Relaxed point defects in CdZnSn2As4 (I-4)

Each is one defect in a periodic cell, named by the atoms that it adds and removes. Nearby atoms may have rearranged, and its site needn't be the most stable one. Unless it was free, the lattice is the bulk crystal's, which may come from another functional.

Rh in place of one Cd atom (As24Cd5RhSn12Zn6, charge -1, atomic moments summing to 1.4 μB), relaxed in HSE06:
48
Lattice="2.9956 -8.9869 -5.9695 2.9956 8.9869 -5.9695 8.9869 -2.9956 5.9695" pbc="T T T"
Zn 5.982 -2.943 -9.018
Sn 8.926 -0.03 -9.01
As 7.428 -4.403 -7.563
As 4.567 4.427 -7.568
As 4.548 -1.542 -7.531
As 10.553 -1.522 -7.547
As 7.415 1.53 -7.514
Sn 6.005 -5.961 -5.994
Cd 9.015 -2.996 -5.978
Sn 12.039 -0.056 -5.955
Sn 5.967 -0.001 -5.962
Cd 8.991 2.975 -5.958
Sn 5.926 6.002 -5.964
As 13.731 -1.578 -4.593
As 4.269 7.562 -4.598
As 7.514 -7.406 -4.417
As 4.465 -4.559 -4.421
As 10.453 -4.561 -4.409
As 7.532 -1.432 -4.428
As 4.425 1.429 -4.396
As 10.48 1.406 -4.412
As 7.525 4.575 -4.414
Zn 3.007 -6.045 -3.039
Zn 8.987 -5.995 -2.986
Sn 5.986 -2.987 -2.975
Sn 12.046 -2.957 -3.047
Zn 8.982 0.004 -2.982
Sn 5.986 3.004 -2.984
Zn 2.949 0.009 -2.93
Sn 11.948 3.021 -2.937
Zn 9.008 5.968 -2.927
As 10.417 -7.464 -1.552
As 10.43 -1.464 -1.571
As 7.555 -4.536 -1.547
As 4.41 -1.466 -1.533
As 7.53 1.441 -1.548
As 1.501 1.38 -1.382
As 10.473 4.59 -1.403
Cd 11.971 -5.999 0.001
Sn 8.996 -2.991 0.006
Cd 5.974 -0.01 0.033
Cd 11.98 0.011 -0.01
Sn 8.973 2.979 0.007
As 10.521 -4.432 1.567
As 7.455 -1.578 1.575
As 10.514 1.546 1.562
Sn 9.014 -0.046 3.044
Rh 8.987 -3.013 5.858

Rh in place of one Cd atom (As24Cd5RhSn12Zn6, charge -3), relaxed in HSE06:
48
Lattice="2.9956 -8.9869 -5.9695 2.9956 8.9869 -5.9695 8.9869 -2.9956 5.9695" pbc="T T T"
Zn 6.01 -2.944 -9.022
Sn 8.918 -0.078 -8.997
Zn 5.951 2.975 -9.003
As 7.405 1.539 -7.551
As 4.544 4.474 -7.575
As 7.403 -4.433 -7.543
As 4.548 -1.529 -7.55
As 10.564 -1.526 -7.51
Sn 5.941 -6.055 -6.038
Cd 9.007 -3.015 -5.97
Sn 5.969 0.013 -5.984
Cd 8.986 2.964 -5.991
Sn 12.039 -0.072 -5.901
Sn 5.911 6.006 -5.922
As 13.761 -1.572 -4.592
As 4.256 7.554 -4.594
As 7.484 -7.415 -4.41
As 4.45 -4.576 -4.449
As 10.48 -4.541 -4.398
As 7.519 -1.424 -4.431
As 4.427 1.443 -4.414
As 10.449 1.413 -4.427
As 7.546 4.561 -4.426
Zn 9.003 -6.003 -3.001
Sn 5.961 -2.989 -2.994
Sn 12.044 -2.886 -3.038
Zn 2.941 0.007 -2.973
Zn 8.947 0.045 -2.977
Sn 5.99 3.017 -2.984
Sn 11.878 3.066 -2.936
Zn 8.989 5.977 -2.94
As 10.398 -7.488 -1.556
As 7.553 -4.523 -1.565
As 4.388 -1.467 -1.545
As 10.372 -1.436 -1.546
As 7.543 1.505 -1.521
As 1.422 1.255 -1.434
As 10.577 4.814 -1.432
Sn 9.061 3.124 -0.061
Cd 11.96 -5.996 -0.033
Sn 8.955 -2.962 0.02
Rh 0.034 0.013 -0.022
Cd 5.959 0.015 0.01
Cd 11.96 0.046 -0.02
As 10.496 -4.437 1.534
As 10.507 1.622 1.523
As 7.423 -1.538 1.579
Sn 9.055 -0.026 3.024

Rh in place of one Cd atom (As24Cd5RhSn12Zn6, charge -2, atomic moments summing to 0.7 μB), relaxed in HSE06:
48
Lattice="2.9956 -8.9869 -5.9695 2.9956 8.9869 -5.9695 8.9869 -2.9956 5.9695" pbc="T T T"
Zn 5.997 -2.942 -9
Sn 8.913 -0.06 -8.994
Zn 5.989 2.962 -8.981
As 4.553 4.461 -7.571
As 7.413 -4.43 -7.547
As 4.547 -1.541 -7.521
As 10.553 -1.537 -7.521
As 7.419 1.535 -7.517
Sn 5.958 -6.03 -6.027
Cd 9.004 -3.018 -5.965
Sn 5.975 0.002 -5.968
Cd 8.991 2.977 -5.961
Sn 12.068 -0.096 -5.928
Sn 5.888 6.047 -5.947
As 4.205 7.588 -4.572
As 13.757 -1.598 -4.528
As 7.488 -7.426 -4.42
As 4.451 -4.58 -4.44
As 10.469 -4.553 -4.397
As 7.523 -1.437 -4.423
As 4.439 1.443 -4.415
As 10.477 1.387 -4.435
As 7.522 4.597 -4.432
Zn 8.988 -6.012 -3.005
Sn 5.967 -3.001 -2.99
Sn 12.032 -2.933 -3.009
Zn 2.948 0.014 -2.983
Zn 8.964 0.02 -2.981
Sn 5.994 3.019 -2.989
Sn 11.921 3.037 -2.963
Zn 8.998 5.974 -2.934
As 10.409 -7.492 -1.562
As 7.552 -4.538 -1.562
As 4.397 -1.461 -1.554
As 10.393 -1.444 -1.546
As 1.452 1.316 -1.461
As 7.55 1.489 -1.541
As 10.551 4.699 -1.436
Cd 11.961 -6.012 -0.018
Sn 8.966 -2.98 0.004
Cd 5.966 0.016 -0.002
Cd 11.973 0.036 -0.012
Sn 9.03 3.066 -0.027
As 10.507 -4.435 1.531
As 10.514 1.586 1.549
As 7.42 -1.56 1.557
Sn 9.019 -0.041 2.999
Rh 8.987 -2.966 5.905

Cl in place of one As atom (As23Cd6ClSn12Zn6), relaxed in r2SCAN:
48
Lattice="2.9956 -8.9869 -5.9695 2.9956 8.9869 -5.9695 8.9869 -2.9956 5.9695" pbc="T T T"
Zn 6.092 -2.995 -9.044
Sn 8.948 0.178 -8.703
As 4.608 -1.556 -7.6
As 10.653 -1.592 -7.633
As 7.425 -4.445 -7.528
As 4.513 4.48 -7.511
Cl 6.697 1.991 -6.991
Cd 9.063 -2.967 -6.069
Sn 6.077 -6.067 -5.966
Cd 3.049 -3.044 -6.014
Cd 3.075 8.868 -5.918
Sn 5.734 -0.081 -5.783
As 7.6 -7.511 -4.451
As 10.437 -4.556 -4.455
As 7.568 -1.409 -4.49
As 10.477 1.348 -4.491
As 4.5 -4.612 -4.446
As 13.596 -1.473 -4.433
As 7.553 4.552 -4.418
As 4.3 1.453 -4.293
As 4.595 7.444 -4.346
Zn 9.009 -6.047 -3.091
Zn 2.807 -5.788 -3.131
Sn 5.998 -2.996 -3.013
Sn 11.982 -2.988 -3.014
Zn 8.995 0.015 -3.029
Sn 6.005 2.991 -2.967
Zn 2.912 -0.051 -2.917
As 10.433 -7.445 -1.594
As 7.591 -4.579 -1.645
As 4.435 -1.465 -1.57
As 10.401 -1.456 -1.595
As 7.598 1.429 -1.585
As 10.443 4.55 -1.575
As 1.543 1.431 -1.517
Sn 9.051 -9.075 -0.068
Sn 3.007 -2.991 0.009
Sn 9.015 -3.039 -0.033
Cd 6.042 -0.034 -0.038
Cd 11.942 -0.007 -0.016
Sn 9.004 3.003 -0.027
Cd 6.116 -5.909 0.063
As 10.571 -4.471 1.514
As 7.481 -1.608 1.512
As 10.547 1.586 1.543
Sn 8.965 -5.995 2.947
Zn 6.057 -3.032 2.947
Sn 9.011 -0.019 2.97

Cl in place of one As atom (As23Cd6ClSn12Zn6, charge -2), loosely relaxed in r2SCAN:
48
Lattice="2.9956 -8.9869 -5.9695 2.9956 8.9869 -5.9695 8.9869 -2.9956 5.9695" pbc="T T T"
Zn 5.942 -2.992 -8.98
Sn 8.71 0.215 -8.658
As 7.412 -4.451 -7.539
As 4.642 -1.512 -7.489
As 10.475 -1.528 -7.538
As 4.397 4.534 -7.542
Cl 7.006 2.795 -7.278
Sn 6.438 0.041 -6.132
Sn 6.058 -6.048 -5.976
Sn 11.958 -0.061 -5.989
Cd 9.031 -3.06 -5.935
Cd 3.084 2.877 -5.912
Sn 5.921 5.992 -5.947
Cd 3.06 8.919 -5.93
As 4.469 -4.53 -4.542
As 4.588 1.273 -4.493
As 7.511 -7.513 -4.403
As 10.47 -4.635 -4.393
As 13.552 -1.439 -4.419
As 10.399 1.318 -4.377
As 7.525 -1.608 -4.331
As 7.485 4.634 -4.31
As 4.474 7.406 -4.336
Zn 2.761 -5.648 -3.232
Zn 8.982 -6.099 -3.049
Sn 12.032 -3.05 -2.956
Zn 8.941 -0.155 -2.968
Zn 3.048 -0.002 -3.036
Sn 5.946 2.939 -2.994
Sn 11.842 3.061 -2.974
Sn 5.984 -3.107 -2.921
Zn 8.927 6.079 -2.929
As 10.406 -7.475 -1.557
As 4.405 -1.507 -1.554
As 1.595 1.403 -1.57
As 7.575 1.403 -1.584
As 7.607 -4.665 -1.531
As 10.455 -1.485 -1.533
As 10.33 4.615 -1.524
Cd 11.985 -5.936 -0.08
Sn 9.001 -3.036 -0.01
Cd 5.976 -0.01 -0.017
Sn 8.996 2.938 -0.001
Cd 6.126 -5.828 0.264
As 7.432 -1.601 1.536
As 10.567 1.502 1.536
As 10.515 -4.458 1.564
Sn 8.994 -0.042 2.986

Cl in place of one As atom (As23Cd6ClSn12Zn6, charge -1, atomic moments summing to 0.6 μB), relaxed in r2SCAN:
48
Lattice="2.9956 -8.9869 -5.9695 2.9956 8.9869 -5.9695 8.9869 -2.9956 5.9695" pbc="T T T"
Zn 5.959 -3.039 -8.988
Sn 8.719 0.016 -8.579
As 7.411 -4.481 -7.525
As 4.61 -1.55 -7.541
As 10.547 -1.601 -7.499
As 4.431 4.554 -7.54
Cl 6.999 2.627 -7.272
Sn 6.348 -0.042 -6.168
Sn 11.973 -0.051 -5.967
Sn 5.958 6.009 -5.957
Sn 6.024 -6.052 -5.944
Cd 9.035 -3.097 -5.934
Cd 3.09 2.9 -5.939
Cd 3.062 8.94 -5.939
As 4.456 -4.5 -4.529
As 4.606 1.294 -4.53
As 10.464 -4.657 -4.381
As 7.579 -1.552 -4.368
As 13.567 -1.433 -4.411
As 10.401 1.364 -4.395
As 7.407 -7.529 -4.295
As 7.503 4.635 -4.327
As 4.454 7.39 -4.348
Zn 2.78 -5.653 -3.207
Zn 3.059 0.013 -3.054
Zn 8.956 -6.1 -3.03
Sn 5.975 -3.036 -2.956
Sn 12.011 -3.032 -2.981
Zn 8.951 -0.079 -2.955
Sn 5.97 2.944 -2.999
Sn 11.871 3.077 -2.982
As 10.4 -7.47 -1.553
As 7.602 -4.589 -1.575
As 4.412 -1.453 -1.553
As 10.456 -1.458 -1.553
As 1.604 1.405 -1.575
As 7.538 1.402 -1.541
As 10.35 4.605 -1.518
Cd 11.955 -5.93 -0.066
Sn 8.997 -2.991 -0.021
Sn 9.001 2.94 0.001
Cd 5.923 0.017 0.058
Cd 6.135 -5.797 0.204
As 10.513 -4.418 1.549
As 7.432 -1.578 1.54
As 10.564 1.488 1.526
Zn 5.983 -2.938 3.01
Sn 8.996 -0.035 2.994

Cl in place of one As atom (As23Cd6ClSn12Zn6, charge +1, atomic moments summing to 0.6 μB), relaxed in r2SCAN:
48
Lattice="2.9956 -8.9869 -5.9695 2.9956 8.9869 -5.9695 8.9869 -2.9956 5.9695" pbc="T T T"
Zn 6.064 -2.998 -8.985
As 4.6 -1.553 -7.564
As 7.432 -4.434 -7.517
As 10.638 -1.599 -7.543
As 4.519 4.444 -7.494
Cl 6.971 1.736 -7.147
Sn 6.049 -6.041 -5.986
Cd 3.05 -3.044 -5.981
Cd 9.018 -2.979 -6
Cd 3.047 8.918 -5.946
Sn 5.759 -0.094 -5.76
As 7.663 -7.434 -4.491
As 4.502 -4.616 -4.425
As 10.443 -4.545 -4.424
As 13.58 -1.474 -4.415
As 7.565 -1.416 -4.427
As 10.46 1.349 -4.443
As 7.535 4.56 -4.396
As 4.525 7.416 -4.393
As 4.333 1.464 -4.302
Zn 2.825 -5.807 -3.117
Sn 6.127 -8.967 -2.991
Zn 9.04 -6.013 -3.026
Sn 6.002 -3.015 -2.985
Sn 11.976 -2.983 -2.975
Zn 9 -0.002 -2.974
Sn 11.965 2.98 -2.994
Zn 2.932 -0.054 -2.933
Sn 6.008 2.989 -2.942
As 10.446 -7.444 -1.571
As 7.581 -4.593 -1.604
As 4.43 -1.474 -1.565
As 7.6 1.441 -1.554
As 10.432 4.542 -1.555
As 10.393 -1.467 -1.545
As 1.559 1.426 -1.535
Sn 9.054 -9.03 -0.025
Sn 9.002 -3.054 0.005
Sn 3.013 -3.012 -0.002
Cd 6.062 -0.08 -0.05
Cd 11.934 -0.01 0.01
Sn 9.002 3.007 0.011
Cd 6.111 -5.9 0.119
As 10.566 -4.483 1.54
As 7.469 -1.61 1.548
As 10.551 1.589 1.565
Zn 6.039 -3.035 2.966
Sn 9.012 -0.015 2.978

Cl in place of one As atom (As23Cd6ClSn12Zn6, charge +2), relaxed in HSE06:
48
Lattice="2.9956 -8.9869 -5.9695 2.9956 8.9869 -5.9695 8.9869 -2.9956 5.9695" pbc="T T T"
Zn 6.028 -3.034 -8.943
As 4.586 -1.527 -7.57
As 7.436 -4.463 -7.501
As 10.599 -1.597 -7.466
As 4.5 4.465 -7.481
Cl 7.542 1.211 -7.392
Sn 5.985 -6.016 -5.995
Cd 3.023 -2.983 -5.976
Cd 8.978 -3.029 -5.941
Sn 5.84 -0.163 -5.781
As 7.567 -7.372 -4.413
As 10.464 -4.552 -4.403
As 4.507 -4.541 -4.442
As 7.571 -1.453 -4.368
As 13.539 -1.457 -4.429
As 10.454 1.382 -4.401
As 4.439 1.477 -4.392
As 7.505 4.55 -4.425
As 4.452 7.412 -4.422
Zn 2.748 -5.682 -3.232
Sn 6.227 -9.162 -3.138
Zn 9.047 -5.981 -2.954
Sn 11.96 -2.961 -2.963
Zn 2.981 -0.03 -2.999
Sn 11.954 3.012 -2.978
Sn 5.992 -3.002 -2.938
Zn 8.978 0.019 -2.932
Sn 6.015 2.992 -2.937
As 7.565 -4.56 -1.562
As 1.575 1.442 -1.579
As 10.454 -7.448 -1.545
As 10.384 -1.47 -1.528
As 4.427 -1.444 -1.549
As 7.563 1.461 -1.508
As 10.413 4.543 -1.534
Sn 9.025 -8.977 -0.001
Sn 3.007 -2.997 -0.02
Sn 8.974 -3.019 0.025
Cd 0.032 0.003 -0.024
Cd 6.004 -0.022 0.013
Cd 11.928 -0.018 0.009
Sn 9.003 3.005 0.027
Cd 6.1 -5.919 0.112
As 10.526 -4.455 1.543
As 7.448 -1.576 1.56
As 10.537 1.571 1.563
Zn 6.011 -3.032 2.965
Sn 8.995 -0.004 2.979

Cl in place of one As atom (As23Cd6ClSn12Zn6, charge +1, atomic moments summing to 0.6 μB), relaxed in HSE06:
48
Lattice="2.9956 -8.9869 -5.9695 2.9956 8.9869 -5.9695 8.9869 -2.9956 5.9695" pbc="T T T"
Zn 6.072 -3.002 -8.984
As 4.594 -1.541 -7.564
As 7.437 -4.453 -7.505
As 10.629 -1.593 -7.544
As 4.515 4.447 -7.497
Cl 6.989 1.707 -7.129
Sn 6.04 -6.042 -5.983
Cd 3.049 -3.04 -5.981
Cd 9.016 -2.983 -5.997
Cd 3.046 8.925 -5.944
Sn 5.756 -0.098 -5.759
As 7.645 -7.441 -4.497
As 4.516 -4.603 -4.425
As 10.46 -4.541 -4.427
As 13.561 -1.471 -4.422
As 7.548 -1.425 -4.428
As 10.48 1.361 -4.442
As 7.514 4.555 -4.402
As 4.544 7.418 -4.404
As 4.348 1.473 -4.308
Zn 2.838 -5.817 -3.108
Sn 6.127 -8.974 -2.999
Zn 9.043 -6.019 -3.027
Sn 6.002 -3.012 -2.977
Sn 11.977 -2.98 -2.976
Zn 9 0 -2.977
Sn 11.967 2.985 -2.988
Zn 2.928 -0.046 -2.935
Sn 6.007 2.989 -2.939
As 10.454 -7.46 -1.564
As 7.582 -4.579 -1.601
As 4.432 -1.481 -1.562
As 7.594 1.452 -1.553
As 10.401 -1.479 -1.544
As 1.549 1.442 -1.53
As 10.438 4.53 -1.545
Sn 9.045 -9.028 -0.032
Sn 3.008 -3.016 -0.014
Sn 9.001 -3.048 0.001
Cd 6.061 -0.075 -0.049
Cd 11.933 -0.008 0.009
Sn 9.001 3.004 0.008
Cd 6.115 -5.892 0.124
As 10.548 -4.484 1.533
As 7.486 -1.601 1.543
As 10.538 1.584 1.564
Zn 6.043 -3.038 2.965
Sn 9.011 -0.013 2.978

Cl in place of one As atom (As23Cd6ClSn12Zn6), loosely relaxed in HSE06:
48
Lattice="2.9956 -8.9869 -5.9695 2.9956 8.9869 -5.9695 8.9869 -2.9956 5.9695" pbc="T T T"
Zn 6.107 -2.99 -9.052
Sn 8.92 0.206 -8.685
As 10.634 -1.574 -7.646
As 4.602 -1.546 -7.602
As 7.428 -4.454 -7.518
As 4.515 4.472 -7.519
Cl 6.702 1.974 -6.959
Cd 9.066 -2.965 -6.071
Sn 6.082 -6.072 -5.964
Cd 3.049 -3.044 -6.013
Cd 3.08 8.869 -5.914
Sn 5.727 -0.086 -5.782
As 7.583 -7.534 -4.455
As 4.523 -4.603 -4.453
As 10.453 -4.548 -4.454
As 7.552 -1.419 -4.493
As 10.497 1.358 -4.492
As 13.58 -1.471 -4.446
As 7.533 4.55 -4.424
As 4.631 7.457 -4.352
As 4.316 1.461 -4.294
Zn 9.007 -6.06 -3.099
Zn 2.829 -5.803 -3.128
Sn 5.998 -2.993 -3.01
Sn 11.985 -2.983 -3.016
Zn 9 0.01 -3.033
Sn 6.002 2.996 -2.961
Zn 2.906 -0.044 -2.914
As 10.439 -7.463 -1.589
As 7.593 -4.568 -1.647
As 4.436 -1.478 -1.567
As 10.408 -1.474 -1.588
As 7.596 1.441 -1.59
As 10.448 4.535 -1.566
As 1.533 1.449 -1.509
Sn 9.038 -9.076 -0.078
Sn 2.998 -2.999 -0.004
Sn 9.009 -3.036 -0.033
Cd 6.043 -0.034 -0.044
Cd 11.942 -0.006 -0.014
Sn 8.999 3.001 -0.025
Cd 6.119 -5.903 0.067
As 10.554 -4.474 1.509
As 7.49 -1.599 1.51
As 10.534 1.583 1.543
Sn 8.969 -5.994 2.953
Zn 6.055 -3.033 2.952
Sn 9.01 -0.017 2.967

Cl in place of one As atom (As23Cd6ClSn12Zn6, charge -1, atomic moments summing to 0.6 μB), relaxed in HSE06:
48
Lattice="2.9956 -8.9869 -5.9695 2.9956 8.9869 -5.9695 8.9869 -2.9956 5.9695" pbc="T T T"
Zn 5.961 -3.04 -8.997
Sn 8.705 0.027 -8.576
As 7.414 -4.491 -7.519
As 10.534 -1.587 -7.502
As 4.606 -1.542 -7.541
As 4.432 4.547 -7.534
Cl 7.02 2.622 -7.273
Sn 6.338 -0.043 -6.165
Sn 11.964 -0.048 -5.974
Sn 5.954 6 -5.964
Sn 6.021 -6.054 -5.947
Cd 9.034 -3.095 -5.935
Cd 3.091 2.895 -5.936
Cd 3.06 8.939 -5.935
As 4.476 -4.492 -4.531
As 4.623 1.3 -4.528
As 10.48 -4.645 -4.38
As 7.564 -1.554 -4.376
As 13.546 -1.434 -4.421
As 10.424 1.38 -4.397
As 4.479 7.396 -4.353
As 7.385 -7.54 -4.3
As 7.481 4.629 -4.329
Zn 2.789 -5.657 -3.204
Zn 3.063 0.007 -3.053
Zn 8.951 -6.102 -3.036
Sn 5.979 -3.035 -2.952
Sn 12.013 -3.029 -2.978
Zn 8.956 -0.076 -2.964
Sn 5.966 2.944 -2.992
Sn 11.881 3.075 -2.975
As 7.599 -4.575 -1.569
As 10.462 -1.47 -1.55
As 1.596 1.413 -1.573
As 10.403 -7.484 -1.549
As 4.421 -1.469 -1.543
As 7.536 1.414 -1.543
As 10.355 4.586 -1.512
Cd 11.958 -5.933 -0.066
Sn 8.995 -2.987 -0.023
Sn 8.995 2.939 0.003
Cd 5.925 0.021 0.061
Cd 6.136 -5.788 0.21
As 10.498 -4.422 1.541
As 7.446 -1.572 1.54
As 10.548 1.48 1.519
Zn 5.98 -2.941 3.015
Sn 8.995 -0.032 2.997

Cl in place of one As atom (As23Cd6ClSn12Zn6, charge -2), relaxed in HSE06:
48
Lattice="2.9956 -8.9869 -5.9695 2.9956 8.9869 -5.9695 8.9869 -2.9956 5.9695" pbc="T T T"
Zn 5.942 -2.986 -8.987
Sn 8.702 0.227 -8.661
As 7.413 -4.453 -7.534
As 4.638 -1.501 -7.479
As 10.463 -1.516 -7.541
As 4.398 4.526 -7.54
Cl 7.033 2.804 -7.289
Sn 6.43 0.053 -6.124
Sn 6.056 -6.047 -5.981
Sn 11.95 -0.062 -5.994
Sn 5.92 5.979 -5.957
Cd 9.027 -3.053 -5.935
Cd 3.085 2.873 -5.906
Cd 3.062 8.915 -5.927
As 4.489 -4.522 -4.545
As 4.599 1.28 -4.484
As 7.492 -7.524 -4.412
As 10.484 -4.619 -4.393
As 13.532 -1.447 -4.431
As 10.417 1.33 -4.376
As 7.502 -1.612 -4.338
As 7.464 4.626 -4.311
As 4.503 7.408 -4.343
Zn 2.767 -5.654 -3.237
Zn 8.979 -6.101 -3.058
Sn 12.037 -3.05 -2.951
Zn 8.943 -0.161 -2.974
Zn 3.049 -0.007 -3.029
Sn 5.941 2.941 -2.983
Sn 11.851 3.06 -2.969
Sn 5.985 -3.111 -2.913
Zn 8.924 6.075 -2.925
As 10.407 -7.492 -1.554
As 1.585 1.413 -1.563
As 7.575 1.414 -1.587
As 7.607 -4.654 -1.525
As 4.414 -1.522 -1.543
As 10.465 -1.5 -1.527
As 10.336 4.596 -1.519
Cd 11.986 -5.941 -0.081
Sn 8.998 -3.03 -0.011
Cd 5.98 -0.008 -0.016
Sn 8.988 2.94 0.001
Cd 6.125 -5.825 0.268
As 7.446 -1.595 1.538
As 10.55 1.498 1.527
As 10.501 -4.462 1.556
Sn 8.996 -0.038 2.987

Nb in place of one Sn atom (As24Cd6NbSn11Zn6, charge +1), loosely relaxed in r2SCAN:
48
Lattice="2.9956 -8.9869 -5.9695 2.9956 8.9869 -5.9695 8.9869 -2.9956 5.9695" pbc="T T T"
Zn 6.01 -2.951 -8.968
As 7.429 -4.555 -7.638
As 4.572 -1.561 -7.514
As 10.551 -1.556 -7.549
As 7.416 1.57 -7.51
As 4.574 4.425 -7.516
Sn 5.963 -6.012 -5.965
Cd 8.995 -3.049 -6.027
Cd 14.951 -2.979 -5.955
Sn 6.035 -0.029 -5.96
Sn 11.964 -0.003 -5.974
Cd 3.054 2.974 -5.914
Cd 8.948 3.02 -5.909
As 7.554 -7.411 -4.438
As 4.426 -4.568 -4.427
As 10.426 -4.588 -4.415
As 7.577 -1.485 -4.429
As 13.519 -1.414 -4.407
As 10.42 1.422 -4.409
As 4.443 7.45 -4.42
As 4.561 1.418 -4.285
As 7.4 4.56 -4.303
Sn 5.997 -8.961 -2.981
Zn 2.999 -5.994 -2.984
Zn 8.953 -5.986 -2.977
Sn 5.985 -3.01 -2.987
Sn 11.988 -3.006 -2.986
Zn 9.031 -0.069 -2.997
Zn 2.926 -0.001 -2.981
Nb 6.014 2.975 -2.957
Sn 11.989 2.983 -2.978
As 7.599 1.514 -1.652
As 10.382 -7.427 -1.558
As 4.421 -1.429 -1.58
As 1.533 1.443 -1.563
As 10.428 4.561 -1.569
As 7.526 -4.556 -1.529
As 10.45 -1.458 -1.513
Cd 6.009 0.043 -0.062
Cd 11.971 -6.004 -0.014
Sn 2.977 -2.957 -0.021
Sn 8.976 -3.002 0.003
Sn 9.029 3.005 0.006
As 10.532 -4.433 1.538
As 7.418 -1.546 1.51
As 10.568 1.556 1.577
Zn 6.023 -2.984 2.967
Sn 8.958 0.013 2.986

Nb in place of one Sn atom (As24Cd6NbSn11Zn6, charge -1, atomic moments summing to 1.6 μB), relaxed in r2SCAN:
48
Lattice="2.9956 -8.9869 -5.9695 2.9956 8.9869 -5.9695 8.9869 -2.9956 5.9695" pbc="T T T"
Zn 6.043 -2.991 -8.938
Zn 5.963 2.989 -8.916
As 7.44 -4.494 -7.569
As 4.589 -1.579 -7.529
As 10.564 -1.56 -7.54
As 7.415 1.545 -7.511
As 4.55 4.44 -7.499
Sn 5.976 -5.947 -5.967
Cd 8.975 -3.029 -6.001
Cd 14.971 -2.995 -5.963
Sn 5.976 -0.002 -5.952
Sn 11.974 -0.006 -5.97
Cd 3.03 2.948 -5.915
Cd 8.957 3.03 -5.941
As 7.535 -7.416 -4.443
As 4.398 -4.571 -4.39
As 10.448 -4.588 -4.433
As 7.558 -1.448 -4.43
As 13.526 -1.43 -4.407
As 10.421 1.416 -4.42
As 7.485 4.547 -4.354
As 4.449 7.42 -4.431
As 4.512 1.437 -4.331
Sn 5.991 -8.98 -2.986
Zn 8.974 -5.992 -3.012
Sn 5.977 -2.985 -2.991
Sn 11.986 -3.026 -2.976
Zn 2.96 0.027 -3.018
Zn 8.995 -0.04 -2.974
Nb 6.011 2.988 -2.958
Sn 11.974 2.987 -2.974
As 10.399 -7.43 -1.56
As 7.545 -4.554 -1.567
As 4.405 -1.419 -1.584
As 1.557 1.449 -1.55
As 7.58 1.477 -1.616
As 10.411 4.555 -1.558
As 10.435 -1.453 -1.539
Cd 6.01 0.039 -0.059
Cd 11.978 -5.99 -0.004
Sn 3.033 -2.994 0.002
Sn 8.966 -2.992 -0.007
Sn 9.015 2.948 -0.008
As 10.517 -4.421 1.543
As 7.421 -1.547 1.533
As 10.581 1.567 1.576
Zn 6.001 -3.004 2.948
Sn 8.989 0.01 2.984

Nb in place of one Sn atom (As24Cd6NbSn11Zn6, charge -3, atomic moments summing to 1.4 μB), relaxed in r2SCAN:
48
Lattice="2.9956 -8.9869 -5.9695 2.9956 8.9869 -5.9695 8.9869 -2.9956 5.9695" pbc="T T T"
Cd 5.979 -0.007 -11.895
Zn 5.931 -3.012 -8.927
As 10.57 -1.508 -7.563
As 7.367 -4.376 -7.482
As 4.601 -1.524 -7.512
As 7.309 1.547 -7.5
As 4.552 4.433 -7.499
Cd 3.06 -3.009 -5.956
Cd 8.984 -2.926 -5.986
Nb 5.966 0.002 -6.024
Sn 5.993 -5.958 -5.939
Cd 8.898 2.959 -5.929
Sn 5.966 6.025 -5.93
As 7.565 -1.205 -4.597
As 7.601 -7.435 -4.482
As 10.401 -4.556 -4.46
As 4.431 1.273 -4.521
As 4.502 -4.528 -4.357
As 13.525 -1.381 -4.413
As 10.44 1.413 -4.398
As 7.488 4.561 -4.381
As 4.401 7.406 -4.352
Sn 5.973 -8.898 -2.983
Zn 8.988 -6.001 -3.013
Zn 3.025 -5.928 -2.995
Sn 11.978 -3.02 -2.988
Sn 6.174 -2.915 -2.968
Zn 9.018 -0.048 -2.996
Sn 5.863 2.947 -2.976
Sn 11.982 2.986 -2.962
Zn 3.002 0.03 -2.942
As 10.429 -7.39 -1.569
As 4.382 -1.482 -1.568
As 10.369 -1.503 -1.555
As 7.604 1.431 -1.602
As 7.576 -4.697 -1.494
As 1.58 1.429 -1.516
As 10.401 4.553 -1.548
Cd 6.029 -0.051 -0.085
Sn 9 -8.956 -0.018
Sn 8.991 -3.095 0.014
Cd 11.977 -0.089 -0.017
Sn 8.979 2.96 0.004
As 7.462 -1.597 1.544
As 10.584 1.539 1.535
As 10.572 -4.447 1.601
Zn 5.978 -2.997 2.956
Sn 9.014 -0.008 3.003

Nb in place of one Sn atom (As24Cd6NbSn11Zn6, charge -2, atomic moments summing to 0.9 μB), relaxed in r2SCAN:
48
Lattice="2.9956 -8.9869 -5.9695 2.9956 8.9869 -5.9695 8.9869 -2.9956 5.9695" pbc="T T T"
Cd 5.977 -0.011 -11.894
Zn 5.935 -3.01 -8.926
As 10.573 -1.507 -7.563
As 7.393 -4.403 -7.502
As 4.603 -1.5 -7.498
As 7.306 1.539 -7.484
As 4.556 4.437 -7.509
Cd 3.056 -3.006 -5.963
Cd 8.995 -2.938 -6.001
Nb 5.964 0.008 -5.993
Cd 3.007 2.922 -5.983
Sn 5.999 -5.967 -5.947
Cd 8.907 2.969 -5.945
Sn 5.959 6.022 -5.932
As 7.554 -1.267 -4.578
As 7.584 -7.438 -4.47
As 10.4 -4.555 -4.455
As 4.445 1.319 -4.476
As 4.489 -4.543 -4.377
As 13.522 -1.393 -4.41
As 10.439 1.424 -4.411
As 7.498 4.565 -4.388
As 4.402 7.406 -4.354
Sn 5.963 -8.907 -2.973
Zn 8.982 -6 -3.004
Zn 3.025 -5.945 -2.991
Sn 11.982 -3.025 -2.997
Sn 6.13 -2.928 -2.981
Zn 9.02 -0.053 -3.01
Sn 5.905 2.959 -2.984
Sn 11.982 2.99 -2.966
Zn 2.994 0.035 -2.941
As 10.439 -7.408 -1.575
As 4.389 -1.479 -1.559
As 10.397 -1.501 -1.554
As 7.594 1.428 -1.592
As 7.56 -4.652 -1.513
As 1.564 1.436 -1.515
As 10.403 4.551 -1.546
Cd 6.017 -0.043 -0.067
Sn 9 -8.962 -0.013
Sn 8.997 -3.079 0.01
Sn 8.979 2.967 0.004
As 7.457 -1.594 1.539
As 10.571 1.534 1.535
As 10.571 -4.443 1.59
Zn 5.982 -3 2.965
Sn 9.008 -0.015 2.992
